Relaxed surfaces of Cr7C5 (C2/m)

Miller indices refer to the conventional cell with roughly a = 9.4 Å, b = 3.0 Å, c = 8.5 Å, beta = 95.0°. A slab's termination, or an adsorbate's site, needn't be the most stable one. Unless it was free, the lattice is the bulk crystal's, which may come from another functional.

A (311) slab with OH added as an adsorbate (C25Cr35HO, net moment 3 μB), relaxed in RPBE with the first 34 atoms held:
62
Lattice="6.4201 0 0 1.4658 8.8919 0 0 0 22.7174" pbc="T T F"
C 3.97 1.227 5.896
C 1.267 2.467 5.889
C 2.781 5 5.888
C 6.56 6.274 5.854
C 3.936 7.619 5.908
Cr 2.077 6.818 6.14
Cr 5.866 8.147 6.12
Cr 2.141 0.674 6.175
Cr 5.79 1.841 6.203
Cr 3.206 3.083 6.156
Cr 0.937 4.441 6.171
Cr 4.598 5.798 6.175
Cr 1.271 2.473 7.959
Cr 6.545 6.252 8.042
C 2.055 6.981 8.023
Cr 3.938 7.581 7.976
C 1.989 0.616 8.088
Cr 3.874 1.208 8.079
C 5.799 1.86 8.063
C 0.771 4.383 8.065
Cr 2.693 5.085 8.089
C 4.623 5.696 8.053
Cr 0.123 0.014 8.201
Cr 5.312 3.803 8.18
Cr 5.696 1.847 10.004
Cr 1.966 6.923 9.99
Cr 1.943 0.615 10.109
C 3.844 1.236 10.068
C 5.245 3.759 10.143
Cr 0.743 4.489 10.127
C 2.676 5.061 10.109
Cr 4.609 5.633 10.09
C 6.527 6.363 10.075
C 1.508 8.886 10.15
Cr 3.39 3.2 10.24
Cr 6.072 8.275 10.201
Cr 3.741 1.221 12.014
Cr 0.005 0.01 12.13
C 1.875 0.632 12.128
Cr 2.683 5.017 12.132
C 4.579 5.745 12.139
Cr 6.466 6.324 12.052
C 5.949 8.268 12.137
C 3.324 3.134 12.217
Cr 5.234 3.878 12.186
C 0.752 4.424 12.163
Cr 4.044 7.654 12.229
Cr 1.461 2.561 12.276
Cr 1.674 0.57 14.034
Cr 0.805 4.316 14.043
Cr 4.423 5.72 14.028
Cr 5.976 8.246 13.959
Cr 2.142 7.025 14.062
Cr 3.338 3.259 14.197
Cr 5.806 1.993 14.335
C 1.374 2.488 14.342
C 5.304 4.004 14.293
C 2.613 5.109 14.349
C 4.071 7.684 14.318
C 7.759 8.862 14.321
O 4.275 2.151 15.642
H 3.824 1.327 15.894

A (311) slab with OH added as an adsorbate (C25Cr35HO, net moment 1.2 μB), relaxed in RPBE with the first 34 atoms held:
62
Lattice="6.4201 0 0 1.4658 8.8919 0 0 0 22.7174" pbc="T T F"
C 3.97 1.227 5.896
C 1.267 2.467 5.889
C 2.781 5 5.888
C 6.56 6.274 5.854
C 3.936 7.619 5.908
Cr 2.077 6.818 6.14
Cr 5.866 8.147 6.12
Cr 2.141 0.674 6.175
Cr 5.79 1.841 6.203
Cr 3.206 3.083 6.156
Cr 0.937 4.441 6.171
Cr 4.598 5.798 6.175
Cr 1.271 2.473 7.959
Cr 6.545 6.252 8.042
C 2.055 6.981 8.023
Cr 3.938 7.581 7.976
C 1.989 0.616 8.088
Cr 3.874 1.208 8.079
C 5.799 1.86 8.063
C 0.771 4.383 8.065
Cr 2.693 5.085 8.089
C 4.623 5.696 8.053
Cr 0.123 0.014 8.201
Cr 5.312 3.803 8.18
Cr 5.696 1.847 10.004
Cr 1.966 6.923 9.99
Cr 1.943 0.615 10.109
C 3.844 1.236 10.068
C 5.245 3.759 10.143
Cr 0.743 4.489 10.127
C 2.676 5.061 10.109
Cr 4.609 5.633 10.09
C 6.527 6.363 10.075
C 1.508 8.886 10.15
Cr 3.389 3.203 10.236
Cr 6.082 8.275 10.224
Cr 3.76 1.21 11.993
Cr 6.471 6.329 12.036
Cr 6.42 0.011 12.136
C 1.894 0.61 12.13
Cr 2.668 5.016 12.137
C 3.316 3.131 12.217
Cr 5.241 3.874 12.185
C 0.741 4.419 12.168
C 4.585 5.744 12.163
C 5.975 8.27 12.176
Cr 1.44 2.538 12.253
Cr 4.105 7.654 12.287
Cr 1.712 0.546 14.036
Cr 0.775 4.293 14.049
Cr 3.321 3.264 14.119
Cr 4.399 5.688 14.057
Cr 2.13 7.005 14.085
Cr 5.919 8.483 14.088
Cr 5.855 1.971 14.215
C 1.401 2.487 14.306
C 2.589 5.082 14.347
C 4.05 7.639 14.337
C 7.845 8.853 14.286
C 5.263 3.932 14.364
O 4.191 1.361 15.263
H 4.313 1.286 16.225

A (311) slab with NH added as an adsorbate (C25Cr35HN, net moment 0.1 μB), relaxed in RPBE with the first 34 atoms held:
62
Lattice="6.4201 0 0 1.4658 8.8919 0 0 0 22.7174" pbc="T T F"
C 3.97 1.227 5.896
C 1.267 2.467 5.889
C 2.781 5 5.888
C 6.56 6.274 5.854
C 3.936 7.619 5.908
Cr 2.077 6.818 6.14
Cr 5.866 8.147 6.12
Cr 2.141 0.674 6.175
Cr 5.79 1.841 6.203
Cr 3.206 3.083 6.156
Cr 0.937 4.441 6.171
Cr 4.598 5.798 6.175
Cr 1.271 2.473 7.959
Cr 6.545 6.252 8.042
C 2.055 6.981 8.023
Cr 3.938 7.581 7.976
C 1.989 0.616 8.088
Cr 3.874 1.208 8.079
C 5.799 1.86 8.063
C 0.771 4.383 8.065
Cr 2.693 5.085 8.089
C 4.623 5.696 8.053
Cr 0.123 0.014 8.201
Cr 5.312 3.803 8.18
Cr 5.696 1.847 10.004
Cr 1.966 6.923 9.99
Cr 1.943 0.615 10.109
C 3.844 1.236 10.068
C 5.245 3.759 10.143
Cr 0.743 4.489 10.127
C 2.676 5.061 10.109
Cr 4.609 5.633 10.09
C 6.527 6.363 10.075
C 1.508 8.886 10.15
Cr 3.385 3.203 10.227
Cr 6.085 8.278 10.233
Cr 3.747 1.212 11.99
Cr 6.461 6.325 12.025
C 1.896 0.61 12.137
Cr 2.663 5.02 12.123
Cr 1.418 2.542 12.217
C 3.307 3.134 12.211
Cr 5.232 3.883 12.183
C 0.736 4.427 12.167
C 4.575 5.742 12.162
C 5.978 8.273 12.191
Cr 1.49 8.883 12.153
Cr 4.101 7.649 12.286
Cr 0.771 4.286 14.049
Cr 1.794 0.593 14.066
Cr 3.346 3.179 14.101
Cr 4.38 5.655 14.058
Cr 2.155 7.039 14.112
Cr 5.924 8.526 14.076
Cr 5.777 1.956 14.229
C 1.354 2.514 14.275
C 2.579 5.083 14.33
C 4.077 7.611 14.338
C 7.866 8.875 14.309
C 5.261 3.94 14.38
N 3.922 1.371 14.914
H 3.81 1.319 15.937
